Relaxed structures: I41md NbAs(101) on F-43m SiC(110)

5 cells of NbAs(101) on 8 of SiC(110), with [15-1] along [1-1-2]; the film is strained by +0.8% and +0.7% in the plane and −0.5% along its normal. The learned potential PET-MAD placed the film on the substrate, for up to three pairs of terminations. DFT then relaxed up to 6 Å on each side of the interface, with the rest of the substrate held and the rest of the film rigid, and the same atoms of each slab alone.

The strained slab of I41md NbAs(101) alone (40 As and 40 Nb atoms), relaxed in r2SCAN+rVV10:
80
Lattice="6.1523 8.7007 0 -6.1523 8.7007 0 0 0 25.6" pbc="T T F"
As -0.685 2.385 6.618
As -0.686 5.865 6.618
As -0.686 9.346 6.617
As -0.686 12.826 6.617
As -0.686 16.306 6.618
Nb 1.113 4.126 7.251
Nb 1.112 7.606 7.25
Nb -5.04 9.346 7.25
Nb 1.112 11.086 7.251
Nb 1.112 14.566 7.251
Nb -2.051 4.125 7.986
Nb 4.101 5.865 7.986
Nb -2.051 7.605 7.986
Nb 4.102 9.346 7.986
Nb -2.051 11.086 7.986
As 1.701 5.866 9.044
As -4.451 7.606 9.044
As 1.701 9.346 9.044
As -4.451 11.086 9.044
As 1.701 12.826 9.044
As -1.633 2.385 9.899
As -1.633 5.865 9.899
As 4.519 7.606 9.899
As -1.633 9.346 9.899
As -1.633 12.826 9.899
Nb 0.267 0.646 10.414
Nb 0.267 4.126 10.414
Nb 0.267 7.606 10.414
Nb 0.267 11.086 10.414
Nb 0.267 14.566 10.414
Nb 3.094 5.865 11.253
Nb -3.059 7.605 11.253
Nb 3.094 9.345 11.253
Nb -3.059 11.085 11.253
Nb 3.094 12.825 11.253
As 0.707 2.387 12.341
As 0.707 5.867 12.341
As 0.707 9.347 12.341
As 0.707 12.828 12.341
As 0.707 16.308 12.341
As -2.616 5.863 13.177
As 3.536 7.603 13.177
As -2.616 9.343 13.177
As 3.536 11.083 13.177
As -2.616 12.824 13.177
Nb -0.722 4.125 13.713
Nb -0.722 7.605 13.713
Nb 5.43 9.345 13.713
Nb -0.722 11.086 13.713
Nb -0.722 14.566 13.713
Nb 2.125 5.863 14.561
Nb -4.027 7.604 14.561
Nb 2.125 9.344 14.561
Nb -4.027 11.084 14.561
Nb 2.125 12.824 14.561
As -0.289 2.384 15.597
As -0.289 5.864 15.597
As -0.289 9.345 15.597
As -0.289 12.825 15.597
As -0.289 16.305 15.597
As 2.55 4.122 16.54
As -3.603 5.862 16.54
As 2.55 7.603 16.54
As -3.603 9.343 16.54
As 2.55 11.083 16.54
Nb -1.646 4.126 17.052
Nb -1.646 7.606 17.052
Nb 4.507 9.346 17.052
Nb -1.646 11.086 17.052
Nb -1.646 14.567 17.052
Nb 0.992 2.381 17.732
Nb 0.992 5.861 17.732
Nb -5.16 7.601 17.732
Nb 0.992 9.341 17.732
Nb 0.992 12.821 17.732
As -1.162 2.388 18.995
As -1.162 5.868 18.995
As 4.99 7.609 18.995
As -1.162 9.349 18.995
As -1.162 12.829 18.995

The interface (40 As, 96 C, 40 Nb and 96 Si atoms), relaxed in r2SCAN+rVV10:
272
Lattice="6.1523 8.7007 0 -6.1523 8.7007 0 0 0 44.8" pbc="T T F"
C -0.002 1.129 7.263
C -3.079 5.48 7.263
C -0.002 5.48 7.263
C 3.074 5.479 7.263
C -3.079 9.83 7.263
C -0.002 9.83 7.263
C 3.074 9.83 7.263
C -0.002 14.18 7.263
Si -1.542 6.303 7.5
Si 1.534 6.303 7.5
Si -4.618 10.653 7.5
Si -1.542 10.653 7.5
Si 1.534 10.653 7.5
Si 4.611 10.653 7.5
Si -1.542 15.003 7.5
Si 1.534 15.003 7.5
Si -0.001 0.003 8.732
Si -3.077 4.353 8.732
Si -0.001 4.353 8.732
Si 3.075 4.353 8.732
Si -3.077 8.703 8.732
Si -0.001 8.703 8.732
Si 3.075 8.703 8.732
Si -0.001 13.054 8.732
C -1.54 3.291 8.77
C 1.536 3.291 8.77
C -4.616 7.641 8.77
C -1.54 7.641 8.77
C 1.536 7.641 8.77
C 4.612 7.641 8.77
C -1.54 11.992 8.77
C 1.536 11.992 8.77
C -0.002 1.085 10.314
Si 1.537 2.173 10.34
C -3.078 5.435 10.314
C -0.002 5.435 10.314
C 3.075 5.435 10.314
Si -1.539 6.523 10.34
Si 1.537 6.523 10.34
Si 4.613 6.523 10.34
C -3.078 9.785 10.314
C -0.002 9.785 10.314
C 3.075 9.785 10.314
Si -1.539 10.873 10.34
Si 1.537 10.873 10.34
Si 4.613 10.874 10.34
C -0.002 14.136 10.314
Si 1.537 15.224 10.34
Si -0.001 0.003 11.855
C -1.54 3.267 11.859
C 1.536 3.267 11.859
Si -3.077 4.353 11.855
Si -0.001 4.353 11.855
Si 3.075 4.353 11.855
C -4.616 7.617 11.859
C -1.54 7.617 11.859
C 1.536 7.617 11.859
C 4.613 7.617 11.859
Si -3.077 8.703 11.855
Si -0.001 8.703 11.855
Si 3.075 8.703 11.855
C -1.54 11.967 11.859
C 1.536 11.967 11.859
Si -0.001 13.053 11.855
C 0 1.088 13.393
Si -1.538 2.175 13.393
Si 1.538 2.175 13.393
C -3.076 5.438 13.393
C 0 5.438 13.393
C 3.076 5.438 13.393
Si -4.614 6.526 13.393
Si -1.538 6.526 13.393
Si 1.538 6.526 13.393
Si 4.614 6.526 13.393
C -3.076 9.788 13.393
C 0 9.788 13.393
C 3.076 9.788 13.393
Si -1.538 10.876 13.393
Si 1.538 10.876 13.393
C 0 14.139 13.393
Si 0 0 14.931
C -1.538 3.263 14.931
C 1.538 3.263 14.931
Si -3.076 4.35 14.931
Si 0 4.35 14.931
Si 3.076 4.35 14.931
C -4.614 7.613 14.931
C -1.538 7.613 14.931
C 1.538 7.613 14.931
C 4.614 7.613 14.931
Si -3.076 8.701 14.931
Si 0 8.701 14.931
Si 3.076 8.701 14.931
C -1.538 11.963 14.931
C 1.538 11.963 14.931
Si 0 13.051 14.931
C 0 1.088 16.47
Si -1.538 2.175 16.47
Si 1.538 2.175 16.47
C -3.076 5.438 16.47
C 0 5.438 16.47
C 3.076 5.438 16.47
Si -4.614 6.526 16.47
Si -1.538 6.526 16.47
Si 1.538 6.526 16.47
Si 4.614 6.526 16.47
C -3.076 9.788 16.47
C 0 9.788 16.47
C 3.076 9.788 16.47
Si -1.538 10.876 16.47
Si 1.538 10.876 16.47
C 0 14.139 16.47
Si 0 0 18.008
C -1.538 3.263 18.008
C 1.538 3.263 18.008
Si -3.076 4.35 18.008
Si 0 4.35 18.008
Si 3.076 4.35 18.008
C -4.614 7.613 18.008
C -1.538 7.613 18.008
C 1.538 7.613 18.008
C 4.614 7.613 18.008
Si -3.076 8.701 18.008
Si 0 8.701 18.008
Si 3.076 8.701 18.008
C -1.538 11.963 18.008
C 1.538 11.963 18.008
Si 0 13.051 18.008
C -3.079 5.444 19.549
C 0.002 5.428 19.533
Si -4.621 6.534 19.548
Si -1.533 6.522 19.542
Si 1.548 6.512 19.523
C -3.07 9.783 19.541
C 0.013 9.791 19.531
Si -4.614 10.859 19.533
Si -1.53 10.869 19.532
C -0.014 1.084 19.559
C 3.08 5.423 19.561
Si 4.605 6.531 19.567
C 3.068 9.802 19.559
Si 1.534 10.897 19.564
Si 4.604 10.88 19.564
C -0.006 14.149 19.553
Si -0.01 4.309 21.048
C 1.568 7.599 21.045
Si 0.031 8.69 21.045
C 1.539 3.227 21.067
C -1.564 3.256 21.119
Si -3.08 4.375 21.101
C -4.626 7.638 21.075
C -1.512 7.617 21.069
C 4.583 7.627 21.133
Si -3.061 8.685 21.074
Si 3.067 8.726 21.099
Si 6.124 8.707 21.117
C -1.518 11.936 21.061
C 1.528 12 21.121
Si -3.054 12.994 21.087
Si -0.019 13.075 21.103
C 0.018 5.423 22.523
Si 1.579 6.402 22.489
C -3.067 5.523 22.602
Si -1.5 6.537 22.622
Si -4.628 6.567 22.611
C -3.049 9.759 22.615
C 0.056 9.771 22.575
Si -4.608 10.797 22.574
Si -1.486 10.822 22.595
C -0.033 14.229 22.63
C -0.049 1.108 22.663
Si -1.538 2.241 22.746
C 3.101 5.336 22.668
Si 4.552 6.531 22.694
C 3.034 9.852 22.696
Si 1.521 10.946 22.695
C 1.558 3.187 24.049
Si 0.116 4.371 24.047
C 1.497 7.408 23.983
Si 0.015 8.537 23.962
C -4.648 7.734 24.067
Si -2.999 8.644 24.138
Si 2.896 8.597 24.054
C -1.403 11.846 24.068
C 1.583 12.224 24.119
Si -0.103 13.128 24.136
C -1.467 3.468 24.218
Si -2.975 4.514 24.159
C -1.491 7.593 24.155
C 4.464 7.712 24.232
Si -2.959 12.781 24.159
Si 6.061 8.776 24.257
As 1.104 6.118 25.529
As 1.095 2.318 25.731
As -5.034 7.148 25.852
As 0.921 9.405 25.855
As 1.134 12.258 26.003
As -2.52 5.608 26.343
As 4.047 7.353 26.325
As -2.604 9.224 26.413
As -2.512 12.797 26.468
As 3.862 10.803 26.631
Nb -0.549 3.929 26.915
Nb -0.616 7.479 26.883
Nb -0.335 0.496 26.958
Nb -0.398 14.182 26.986
Nb -0.679 10.927 27.056
Nb 2.34 5.792 27.841
Nb -3.738 7.396 27.922
Nb 2.43 9.081 27.901
Nb -3.799 10.97 27.897
Nb 2.487 12.586 28.006
As -0.069 5.717 28.847
As -0.027 2.224 28.928
As -0.044 9.145 28.911
As -0.018 16.088 28.912
As -0.003 12.6 28.964
As 2.81 3.983 29.777
As -3.322 5.681 29.84
As 2.831 7.412 29.81
As -3.346 9.177 29.793
As 2.843 10.842 29.849
Nb -1.424 3.945 30.294
Nb -1.445 7.423 30.293
Nb 4.739 9.139 30.3
Nb -1.455 10.902 30.302
Nb -1.433 14.379 30.298
Nb 1.38 2.199 31.141
Nb 1.38 5.679 31.141
Nb -4.772 7.419 31.141
Nb 1.38 9.159 31.141
Nb 1.38 12.639 31.141
As -1.012 2.202 32.229
As -1.012 5.683 32.229
As 5.141 7.423 32.229
As -1.012 9.163 32.229
As -1.012 12.643 32.229
As 1.737 3.938 33.073
As 1.737 7.418 33.073
As -4.415 9.158 33.073
As 1.737 10.898 33.073
As 1.737 14.378 33.073
Nb -2.495 3.941 33.513
Nb 3.658 5.681 33.513
Nb -2.495 7.421 33.513
Nb 3.658 9.161 33.513
Nb -2.495 10.902 33.513
Nb 0.377 2.199 34.498
Nb 0.378 5.679 34.498
Nb 0.378 9.16 34.498
Nb 0.377 12.64 34.498
Nb 0.378 16.12 34.498
As -2.087 5.68 35.346
As 4.066 7.42 35.346
As -2.087 9.16 35.346
As 4.066 10.9 35.346
As -2.087 12.64 35.346
As 0.796 3.938 36.563
As 0.796 7.419 36.563
As -5.356 9.159 36.563
As 0.796 10.899 36.563
As 0.796 14.379 36.563
Nb 2.88 5.679 36.843
Nb -3.272 7.42 36.843
Nb 2.88 9.16 36.843
Nb -3.272 10.9 36.843
Nb 2.88 12.64 36.843
Nb -1.028 2.199 37.548
Nb -1.028 5.679 37.548
Nb 5.125 7.419 37.548
Nb -1.027 9.159 37.548
Nb -1.028 12.639 37.548

The strained slab of I41md NbAs(101) alone (40 As and 40 Nb atoms), relaxed in r2SCAN+rVV10:
80
Lattice="6.1523 8.7007 0 -6.1523 8.7007 0 0 0 25.6" pbc="T T F"
As 1.018 2.172 6.879
As 1.018 5.652 6.879
As -5.135 7.392 6.879
As 1.018 9.132 6.879
As 1.018 12.613 6.879
As -2.351 5.652 7.682
As 3.801 7.392 7.681
As -2.351 9.132 7.681
As 3.801 10.872 7.682
As -2.351 12.613 7.681
Nb -0.446 3.912 8.207
Nb -0.446 7.392 8.207
Nb 5.707 9.132 8.207
Nb -0.446 10.873 8.207
Nb -0.446 14.353 8.207
Nb 2.38 5.652 8.998
Nb -3.772 7.392 8.998
Nb 2.38 9.132 8.998
Nb -3.772 10.872 8.998
Nb 2.38 12.612 8.998
As -0.012 2.172 10.14
As -0.012 5.652 10.14
As -0.012 9.132 10.14
As -0.012 12.613 10.14
As -0.012 16.093 10.14
As -3.346 5.652 10.986
As 2.807 7.392 10.986
As -3.346 9.132 10.986
As 2.807 10.872 10.986
As -3.346 12.612 10.986
Nb -1.442 3.912 11.517
Nb -1.442 7.393 11.517
Nb 4.711 9.133 11.517
Nb -1.442 10.873 11.517
Nb -1.442 14.353 11.517
Nb 1.394 2.17 12.358
Nb 1.394 5.651 12.358
Nb -4.759 7.391 12.358
Nb 1.394 9.131 12.358
Nb 1.394 12.611 12.358
As -0.998 2.174 13.446
As -0.998 5.654 13.446
As 5.155 7.394 13.446
As -0.998 9.134 13.446
As -0.998 12.615 13.446
As 1.751 3.909 14.29
As 1.751 7.389 14.29
As -4.401 9.13 14.29
As 1.751 10.87 14.29
As 1.751 14.35 14.29
Nb -2.481 3.913 14.729
Nb 3.671 5.653 14.729
Nb -2.481 7.393 14.729
Nb 3.672 9.133 14.729
Nb -2.481 10.873 14.729
Nb 0.391 2.171 15.715
Nb 0.391 5.651 15.715
Nb 0.391 9.131 15.715
Nb 0.391 12.612 15.715
Nb 0.391 16.092 15.715
As -2.073 5.651 16.563
As 4.08 7.391 16.563
As -2.073 9.132 16.563
As 4.08 10.872 16.563
As -2.073 12.612 16.563
As 0.81 3.91 17.78
As 0.81 7.39 17.78
As -5.343 9.13 17.78
As 0.81 10.871 17.78
As 0.81 14.351 17.78
Nb 2.894 5.651 18.06
Nb -3.258 7.391 18.06
Nb 2.894 9.131 18.06
Nb -3.258 10.872 18.06
Nb 2.894 12.612 18.06
Nb -1.014 2.17 18.765
Nb -1.014 5.651 18.765
Nb 5.139 7.391 18.765
Nb -1.014 9.131 18.765
Nb -1.014 12.611 18.765
